Relaxed structures: P21/m HfSe3(101) on P-3m1 La2O3(01-11)

2 cells of HfSe3(101) on 3 of La2O3(01-11), with [010] along [1-213]; the film is strained by −0.2% and −4.1% in the plane and +1.6% along its normal. The learned potential PET-MAD placed the film on the substrate, for up to three pairs of terminations. DFT then relaxed up to 6 Å on each side of the interface, with the rest of the substrate held and the rest of the film rigid, and the same atoms of each slab alone.

The interface (20 Hf, 42 La, 63 O and 60 Se atoms), relaxed in r2SCAN+rVV10:
185
Lattice="-1.9621 6.9629 0 -11.7723 0 0 0 0 56" pbc="T T F"
O -9.812 5.966 6.647
O -5.888 5.966 6.647
O -1.964 5.966 6.647
La -11.777 4.836 7.232
La -7.853 4.836 7.232
La -3.929 4.836 7.232
O -9.805 2.831 7.657
O -5.881 2.831 7.657
O -1.957 2.831 7.657
La -11.774 1.047 7.791
La -7.85 1.047 7.791
La -3.926 1.047 7.791
O -11.772 6.905 8.438
O -7.848 6.905 8.438
O -3.924 6.905 8.438
O -11.771 4.345 9.506
O -7.847 4.345 9.506
O -3.923 4.345 9.506
La -9.811 3.181 10.128
La -5.887 3.181 10.128
La -1.963 3.181 10.128
O -11.774 1.306 10.337
O -7.85 1.306 10.337
O -3.925 1.306 10.337
La -11.772 6.434 10.719
La -7.848 6.434 10.719
La -3.924 6.434 10.719
O -9.808 5.313 11.361
O -5.884 5.313 11.361
O -1.96 5.313 11.361
O -9.81 2.653 12.455
O -5.886 2.653 12.455
O -1.962 2.653 12.455
La -11.772 1.525 13.123
La -7.848 1.525 13.123
La -3.924 1.525 13.123
O -11.772 6.634 13.384
O -7.848 6.634 13.384
O -3.924 6.634 13.384
La -9.81 4.781 13.645
La -5.886 4.781 13.645
La -1.962 4.781 13.645
O -11.772 3.653 14.312
O -7.848 3.653 14.312
O -3.924 3.653 14.312
O -11.772 0.994 15.421
O -7.848 0.994 15.421
O -3.924 0.994 15.421
La -11.772 6.83 16.089
La -7.848 6.83 16.089
La -3.924 6.83 16.089
O -9.81 4.976 16.35
O -5.886 4.976 16.35
O -1.962 4.976 16.35
La -11.772 3.122 16.611
La -7.848 3.122 16.611
La -3.924 3.122 16.611
O -9.81 1.995 17.278
O -5.886 1.995 17.278
O -1.962 1.995 17.278
O -11.772 6.298 18.387
O -7.848 6.298 18.387
O -3.924 6.298 18.387
La -9.81 5.171 19.055
La -5.886 5.171 19.055
La -1.962 5.171 19.055
O -11.772 3.317 19.316
O -7.848 3.317 19.316
O -3.924 3.317 19.316
La -9.81 1.463 19.577
La -5.886 1.463 19.577
La -1.962 1.463 19.577
O -11.772 0.336 20.245
O -7.848 0.336 20.245
O -3.924 0.336 20.245
O -9.8 4.601 21.335
O -1.968 4.568 21.33
O -5.899 4.601 21.355
La -11.748 3.468 22.028
La -3.932 3.489 22.028
La -7.873 3.489 22.075
O -9.794 1.633 22.335
O -5.946 1.671 22.43
O -1.911 1.655 22.462
La -5.894 6.739 22.588
La -1.947 6.737 22.551
La -9.832 6.762 22.553
O -11.774 5.56 23.145
O -7.859 5.601 23.242
O -3.93 5.574 23.217
O -3.932 2.92 24.317
O -11.642 3.028 24.38
O -7.951 3.046 24.433
O -3.991 0.012 25.048
O -11.645 0.088 24.992
O -7.989 0.132 25.024
La -5.908 1.903 25.005
La -1.912 1.873 24.98
La -9.832 1.875 25.162
La -11.853 5.193 25.433
La -3.946 5.054 25.488
La -7.703 5.184 25.522
O -1.946 3.973 25.934
O -5.885 3.962 26.076
O -9.742 4.168 26.567
Se -7.495 0.197 27.535
Se -11.387 2.201 28.124
Se -2.99 3.154 28.187
Se -3.754 6.738 28.224
Hf -10.011 4.495 28.463
Se -12.39 5.698 28.477
Se -7.729 3.221 29.151
Hf -9.458 1.038 29.46
Se -9.1 6.732 29.925
Se -5.199 6.215 30.023
Hf -2.754 5.025 30.142
Hf -1.75 1.621 30.169
Se -4.185 2.708 30.2
Se -9.291 3.249 30.942
Se -11.426 0.286 31.258
Se -12.494 3.757 31.304
Se -5.887 2.254 32.64
Se -6.842 5.74 32.648
Se -2.523 1.345 32.871
Se -3.516 4.859 32.87
Hf -0.474 0.077 34.008
Se -10.805 2.411 33.971
Hf -1.455 3.559 34.008
Se -11.786 5.892 33.971
Hf -4.725 0.675 34.558
Se -7.146 1.815 34.581
Hf -5.706 4.156 34.558
Se -8.127 5.296 34.581
Se -3.651 2.861 35.697
Se -4.632 6.343 35.697
Se -12.101 1.985 35.913
Se -13.082 5.467 35.913
Se -8.737 1.313 37.123
Se -9.718 4.794 37.123
Se -5.428 0.436 37.34
Se -6.409 3.918 37.34
Se -1.93 1.476 38.441
Se -2.911 4.957 38.441
Hf -4.352 2.624 38.477
Hf -5.333 6.106 38.477
Hf -8.604 3.222 39.028
Hf -9.585 6.703 39.028
Se -10.044 0.88 39.051
Se -11.025 4.362 39.051
Se -6.548 1.926 40.166
Se -7.529 5.408 40.166
Se -3.226 1.05 40.382
Se -4.207 4.532 40.382
Se -11.634 0.378 41.592
Se -12.615 3.859 41.592
Se -9.306 2.983 41.809
Se -10.287 6.464 41.809
Se -4.828 0.541 42.91
Hf -7.25 1.689 42.947
Se -5.809 4.023 42.91
Hf -8.231 5.171 42.947
Hf -11.501 2.287 43.497
Se -2.15 3.427 43.521
Hf -12.482 5.768 43.497
Se -3.131 6.908 43.521
Se -9.437 0.997 44.641
Se -10.418 4.479 44.641
Se -6.126 0.127 44.838
Se -7.107 3.608 44.838
Se -3.86 2.923 46.141
Se -4.841 6.405 46.141
Se -12.171 2.068 46.239
Se -13.152 5.55 46.239
Se -8.7 3.054 47.446
Se -9.681 6.536 47.446
Hf -10.154 0.76 47.47
Hf -11.135 4.241 47.47
Hf -2.44 1.454 47.907
Hf -3.421 4.935 47.907
Se -4.889 2.634 48.25
Se -5.87 6.116 48.25
Se -0.592 0.109 49.195
Se -1.573 3.591 49.195
Se -10.019 2.671 49.371
Se -11 6.153 49.371

The strained slab of P21/m HfSe3(101) alone (20 Hf and 60 Se atoms), relaxed in r2SCAN+rVV10:
80
Lattice="-1.9621 6.9629 0 -11.7723 0 0 0 0 34.56" pbc="T T F"
Se -2.927 3.183 6.669
Se -3.908 6.665 6.669
Se -11.418 2.255 6.827
Se -12.398 5.737 6.826
Se -8.097 3.209 7.73
Se -9.077 6.691 7.734
Hf -9.559 0.909 8.114
Hf -10.54 4.391 8.115
Hf -1.832 1.61 8.573
Se -4.27 2.798 8.574
Hf -2.813 5.091 8.573
Se -5.25 6.279 8.574
Se -11.587 0.302 9.794
Se -12.568 3.783 9.794
Se -9.089 2.929 9.861
Se -10.072 6.41 9.863
Se -5.854 2.25 11.19
Se -6.835 5.732 11.19
Se -2.549 1.374 11.388
Se -3.53 4.856 11.388
Hf -0.488 0.086 12.537
Se -10.82 2.419 12.501
Hf -1.47 3.567 12.537
Se -11.801 5.901 12.501
Hf -4.74 0.683 13.087
Se -7.161 1.823 13.111
Hf -5.721 4.165 13.087
Se -8.142 5.305 13.111
Se -3.666 2.869 14.226
Se -4.646 6.351 14.226
Se -12.115 1.993 14.442
Se -13.096 5.475 14.442
Se -8.752 1.321 15.652
Se -9.733 4.803 15.652
Se -5.443 0.444 15.869
Se -6.424 3.926 15.869
Se -1.945 1.484 16.97
Hf -4.367 2.632 17.007
Se -2.926 4.966 16.97
Hf -5.348 6.114 17.007
Se -10.059 0.888 17.58
Hf -8.618 3.23 17.557
Se -11.04 4.37 17.58
Hf -9.599 6.711 17.557
Se -6.563 1.935 18.695
Se -7.544 5.416 18.695
Se -3.241 1.059 18.911
Se -4.222 4.54 18.911
Se -11.649 0.386 20.122
Se -12.63 3.868 20.122
Se -9.321 2.991 20.338
Se -10.302 6.473 20.338
Se -4.843 0.549 21.44
Se -5.824 4.031 21.44
Hf -7.265 1.697 21.476
Hf -8.246 5.179 21.476
Hf -11.516 2.295 22.027
Se -2.165 3.435 22.05
Hf -12.497 5.777 22.027
Se -3.146 6.917 22.05
Se -9.452 1.006 23.17
Se -10.433 4.487 23.17
Se -6.141 0.135 23.367
Se -7.122 3.617 23.367
Se -3.875 2.931 24.67
Se -4.856 6.413 24.67
Se -12.186 2.076 24.768
Se -13.167 5.558 24.768
Hf -10.169 0.768 25.999
Se -8.715 3.062 25.975
Hf -11.15 4.249 25.999
Se -9.696 6.544 25.975
Hf -2.455 1.462 26.437
Hf -3.436 4.943 26.437
Se -4.904 2.643 26.78
Se -5.885 6.124 26.78
Se -0.607 0.117 27.724
Se -1.588 3.599 27.724
Se -10.034 2.68 27.9
Se -11.015 6.161 27.9

The interface (20 Hf, 42 La, 63 O and 60 Se atoms), relaxed in r2SCAN+rVV10:
185
Lattice="-1.9621 6.9629 0 -11.7723 0 0 0 0 60.48" pbc="T T F"
O -9.812 5.966 6.863
O -5.888 5.966 6.863
O -1.964 5.966 6.863
La -11.777 4.836 7.448
La -7.853 4.836 7.448
La -3.929 4.836 7.448
O -9.805 2.831 7.872
O -5.881 2.831 7.872
O -1.957 2.831 7.872
La -11.774 1.047 8.007
La -7.85 1.047 8.007
La -3.926 1.047 8.007
O -11.772 6.905 8.653
O -7.848 6.905 8.653
O -3.924 6.905 8.653
O -11.771 4.345 9.721
O -7.847 4.345 9.721
O -3.923 4.345 9.721
La -9.811 3.181 10.344
La -5.887 3.181 10.344
La -1.963 3.181 10.344
O -11.774 1.306 10.552
O -7.85 1.306 10.552
O -3.925 1.306 10.552
La -11.772 6.434 10.934
La -7.848 6.434 10.934
La -3.924 6.434 10.934
O -9.808 5.313 11.576
O -5.884 5.313 11.576
O -1.96 5.313 11.576
O -9.81 2.653 12.67
O -5.886 2.653 12.67
O -1.962 2.653 12.67
La -11.772 1.525 13.338
La -7.848 1.525 13.338
La -3.924 1.525 13.338
O -11.772 6.634 13.599
O -7.848 6.634 13.599
O -3.924 6.634 13.599
La -9.81 4.781 13.86
La -5.886 4.781 13.86
La -1.962 4.781 13.86
O -11.772 3.653 14.528
O -7.848 3.653 14.528
O -3.924 3.653 14.528
O -11.772 0.994 15.636
O -7.848 0.994 15.636
O -3.924 0.994 15.636
La -11.772 6.83 16.304
La -7.848 6.83 16.304
La -3.924 6.83 16.304
O -9.81 4.976 16.565
O -5.886 4.976 16.565
O -1.962 4.976 16.565
La -11.772 3.122 16.826
La -7.848 3.122 16.826
La -3.924 3.122 16.826
O -9.81 1.995 17.494
O -5.886 1.995 17.494
O -1.962 1.995 17.494
O -11.772 6.298 18.603
O -7.848 6.298 18.603
O -3.924 6.298 18.603
La -9.81 5.171 19.27
La -5.886 5.171 19.27
La -1.962 5.171 19.27
O -11.772 3.317 19.531
O -7.848 3.317 19.531
O -3.924 3.317 19.531
La -9.81 1.463 19.793
La -5.886 1.463 19.793
La -1.962 1.463 19.793
O -11.772 0.336 20.46
O -7.848 0.336 20.46
O -3.924 0.336 20.46
O -9.812 4.588 21.552
O -5.897 4.601 21.555
O -1.964 4.586 21.553
La -11.769 3.472 22.244
La -7.857 3.478 22.249
La -3.934 3.486 22.232
O -9.809 1.625 22.621
O -5.921 1.654 22.609
O -1.951 1.654 22.629
La -9.813 6.725 22.788
La -5.9 6.731 22.8
La -1.97 6.722 22.786
O -11.774 5.564 23.424
O -7.849 5.57 23.447
O -3.945 5.576 23.437
O -3.948 2.961 24.51
O -11.731 2.984 24.559
O -7.913 3.014 24.561
O -11.741 0.063 25.236
La -9.815 1.808 25.211
La -5.916 1.884 25.177
La -1.965 1.883 25.172
O -7.812 0.117 25.259
O -3.976 0.066 25.302
La -11.874 5.091 25.698
La -7.817 5.095 25.735
La -3.96 5.065 25.719
O -2.014 3.961 26.21
O -5.907 3.952 26.3
O -9.758 3.915 26.552
Se -11.002 3.335 28.147
Se -9.385 0.067 28.195
Se -13.348 6.442 29.359
Se -12.574 2.873 30.132
Hf -10.155 1.757 30.29
Hf -11.12 5.115 30.261
Se -8.952 3.917 31.11
Se -8.093 0.386 31.256
Se -2.584 2.339 32.529
Se -3.483 5.844 32.524
Se -10.992 1.427 32.822
Se -11.984 4.948 32.814
Hf -8.896 0.171 33.933
Se -7.478 2.475 33.895
Hf -9.898 3.648 33.906
Se -8.452 5.928 33.895
Se -4.848 5.438 34.408
Hf -1.444 0.779 34.463
Se -3.855 1.961 34.516
Hf -2.42 4.25 34.461
Se -12.12 2.968 35.603
Se -13.101 6.449 35.603
Se -8.797 2.091 35.819
Se -9.778 5.573 35.819
Se -5.433 1.419 37.029
Se -6.414 4.901 37.029
Se -2.124 0.543 37.246
Se -3.105 4.024 37.246
Se -10.399 1.582 38.347
Se -11.38 5.064 38.347
Hf -1.049 2.73 38.383
Hf -2.03 6.212 38.383
Hf -5.3 3.328 38.934
Hf -6.281 6.81 38.934
Se -6.741 0.987 38.957
Se -7.722 4.468 38.957
Se -3.245 2.033 40.072
Se -4.226 5.514 40.072
Se -11.695 1.157 40.288
Se -12.676 4.638 40.288
Se -8.331 0.484 41.498
Se -9.312 3.966 41.498
Se -6.003 3.089 41.715
Se -6.984 6.571 41.715
Se -1.524 0.648 42.817
Se -2.505 4.129 42.817
Hf -3.946 1.796 42.853
Hf -4.927 5.277 42.853
Se -9.638 0.052 43.427
Hf -8.198 2.393 43.403
Se -10.619 3.533 43.427
Hf -9.179 5.875 43.403
Se -6.142 1.098 44.542
Se -7.123 4.579 44.542
Se -2.82 0.222 44.758
Se -3.801 3.703 44.758
Se -12.21 3.031 45.968
Se -13.191 6.512 45.968
Se -8.901 2.155 46.185
Se -9.882 5.636 46.185
Hf -6.829 0.862 47.317
Se -5.374 3.163 47.312
Hf -7.81 4.344 47.317
Se -6.355 6.644 47.312
Hf -11.135 1.471 47.873
Se -1.781 2.659 47.878
Hf -12.116 4.953 47.873
Se -2.762 6.14 47.878
Se -9.029 0.196 48.958
Se -10.01 3.677 48.958
Se -6.685 2.773 49.232
Se -7.666 6.255 49.232
Se -11.964 1.249 50.605
Se -12.945 4.73 50.605
Hf -10.838 3.445 51.527
Hf -11.819 6.927 51.527
Se -8.421 2.241 51.914
Se -9.402 5.722 51.914
Se -10.068 1.791 53.56
Se -11.049 5.273 53.56

The strained slab of P21/m HfSe3(101) alone (20 Hf and 60 Se atoms), relaxed in r2SCAN+rVV10:
80
Lattice="-1.9621 6.9629 0 -11.7723 0 0 0 0 38.4" pbc="T T F"
Se -10.982 3.321 6.529
Se -11.954 6.804 6.529
Se -1.844 6.34 8.149
Se -0.865 2.859 8.156
Hf -10.231 1.654 8.572
Hf -11.212 5.135 8.573
Se -8.116 0.374 9.489
Se -9.096 3.855 9.487
Se -2.593 2.331 10.859
Se -3.573 5.812 10.858
Se -11.067 1.42 11.13
Se -12.048 4.902 11.13
Hf -8.963 0.146 12.215
Se -7.532 2.437 12.193
Hf -9.944 3.627 12.215
Se -8.513 5.918 12.194
Hf -1.49 0.754 12.784
Se -3.921 1.935 12.772
Hf -2.471 4.235 12.783
Se -4.902 5.417 12.77
Se -12.169 2.947 13.909
Se -13.15 6.428 13.909
Se -8.847 2.071 14.125
Se -9.828 5.552 14.125
Se -5.483 1.398 15.335
Se -6.464 4.88 15.335
Se -2.174 0.522 15.552
Se -3.155 4.003 15.552
Se -10.449 1.562 16.654
Hf -1.098 2.709 16.69
Se -11.43 5.043 16.654
Hf -2.079 6.191 16.69
Hf -5.35 3.307 17.24
Hf -6.331 6.789 17.24
Se -6.79 0.966 17.264
Se -7.771 4.447 17.264
Se -3.294 2.012 18.379
Se -4.275 5.493 18.379
Se -11.744 1.136 18.595
Se -12.725 4.617 18.595
Se -8.38 0.463 19.805
Se -9.361 3.945 19.805
Se -6.053 3.068 20.022
Se -7.033 6.55 20.022
Se -1.574 0.627 21.123
Se -2.555 4.108 21.123
Hf -3.996 1.775 21.16
Hf -4.977 5.256 21.16
Se -9.688 0.031 21.733
Hf -8.247 2.372 21.71
Se -10.669 3.512 21.733
Hf -9.228 5.854 21.71
Se -6.192 1.077 22.848
Se -7.173 4.559 22.848
Se -2.869 0.201 23.064
Se -3.85 3.682 23.064
Se -12.259 3.01 24.274
Se -13.24 6.492 24.274
Se -8.95 2.134 24.491
Se -9.931 5.615 24.491
Hf -6.878 0.841 25.623
Se -5.423 3.142 25.619
Hf -7.859 4.323 25.623
Se -6.404 6.623 25.619
Hf -11.184 1.45 26.179
Se -1.83 2.638 26.184
Hf -12.165 4.932 26.179
Se -2.811 6.119 26.184
Se -9.078 0.175 27.264
Se -10.059 3.656 27.264
Se -6.735 2.752 27.538
Se -7.716 6.234 27.538
Se -12.014 1.228 28.912
Se -12.995 4.71 28.912
Hf -10.887 3.425 29.834
Hf -11.868 6.906 29.834
Se -8.47 2.22 30.221
Se -9.452 5.701 30.221
Se -10.117 1.77 31.866
Se -11.098 5.252 31.866
